Relaxed structures: P4/mmm NbRu(101) on Fm-3m TiN(100)

2 cells of NbRu(101) on 3 of TiN(100), with [010] along [011]; the film is strained by −1.5% and −1.5% in the plane and +1.9% along its normal. The learned potential PET-MAD placed the film on the substrate, for up to three pairs of terminations. DFT then relaxed up to 6 Å on each side of the interface, with the rest of the substrate held and the rest of the film rigid, and the same atoms of each slab alone.

The interface (18 N, 12 Nb, 12 Ru and 18 Ti atoms), relaxed in r2SCAN+rVV10:
60
Lattice="2.9929 0 0 0 8.9787 0 0 0 38.4" pbc="T T F"
N 0.001 0 6.911
N 0.001 2.993 6.911
N 0.001 5.985 6.911
Ti 1.496 1.494 7.094
Ti 1.496 4.487 7.094
Ti 1.496 7.48 7.094
N 1.496 1.495 9.075
Ti 2.991 2.991 9.095
N 1.496 4.488 9.075
Ti 2.991 5.984 9.095
N 1.496 7.481 9.075
Ti 2.991 8.977 9.095
Ti 1.494 1.496 11.175
N 2.992 2.992 11.205
Ti 1.494 4.489 11.175
N 2.992 5.984 11.205
Ti 1.494 7.482 11.175
N 2.992 8.977 11.205
N 1.495 7.482 13.246
Ti 2.991 0.014 13.299
N 1.495 1.504 13.299
Ti 2.991 2.992 13.318
N 1.495 4.482 13.298
Ti 2.991 5.973 13.3
Ti 1.495 7.483 15.315
N 2.991 0.008 15.361
Ti 1.495 1.525 15.439
Ti 1.495 4.461 15.439
N 2.991 5.978 15.362
N 2.991 2.993 15.492
Ti 2.992 6.073 17.373
N 1.495 7.483 17.405
Ti 2.992 8.893 17.373
N 1.495 1.438 17.619
Ti 2.991 2.996 17.631
N 1.495 4.55 17.62
Nb 1.496 0.897 19.72
Nb 1.496 5.087 19.726
Ru 2.992 7.487 20.073
Ru 2.992 2.985 20.328
Nb 1.496 7.467 22.066
Ru 2.992 0.744 22.238
Ru 2.992 5.239 22.225
Nb 1.496 2.993 22.384
Ru 2.992 7.447 24.322
Ru 2.993 2.938 24.502
Nb 1.496 0.615 24.57
Nb 1.496 5.238 24.594
Ru 2.993 0.173 26.821
Nb 1.496 2.417 26.821
Ru 2.993 4.662 26.821
Nb 1.496 6.907 26.821
Nb 1.498 0.055 29.09
Nb 1.498 4.544 29.09
Ru 2.99 2.283 29.217
Ru 2.99 6.772 29.217
Ru 0.004 0.042 31.208
Ru 0.004 4.532 31.208
Nb 1.496 2.297 31.462
Nb 1.496 6.786 31.462

The strained slab of P4/mmm NbRu(101) alone (12 Nb and 12 Ru atoms), relaxed in r2SCAN+rVV10:
24
Lattice="2.9929 0 0 0 8.9787 0 0 0 25.6" pbc="T T F"
Nb 1.49 0.774 7.029
Nb 1.49 5.263 7.029
Ru 2.987 3.009 7.305
Ru 2.987 7.498 7.304
Ru 2.986 0.805 9.35
Nb 1.49 3.042 9.367
Ru 2.986 5.294 9.35
Nb 1.49 7.531 9.366
Ru 2.986 3.014 11.517
Ru 2.986 7.504 11.516
Nb 1.49 0.751 11.769
Nb 1.49 5.241 11.769
Ru 2.987 0.193 13.952
Nb 1.49 2.437 13.952
Ru 2.987 4.682 13.952
Nb 1.49 6.926 13.952
Nb 1.492 0.075 16.221
Nb 1.492 4.564 16.221
Ru 2.984 2.302 16.347
Ru 2.984 6.792 16.347
Ru 2.991 0.062 18.339
Ru 2.991 4.551 18.339
Nb 1.49 2.317 18.593
Nb 1.49 6.806 18.593
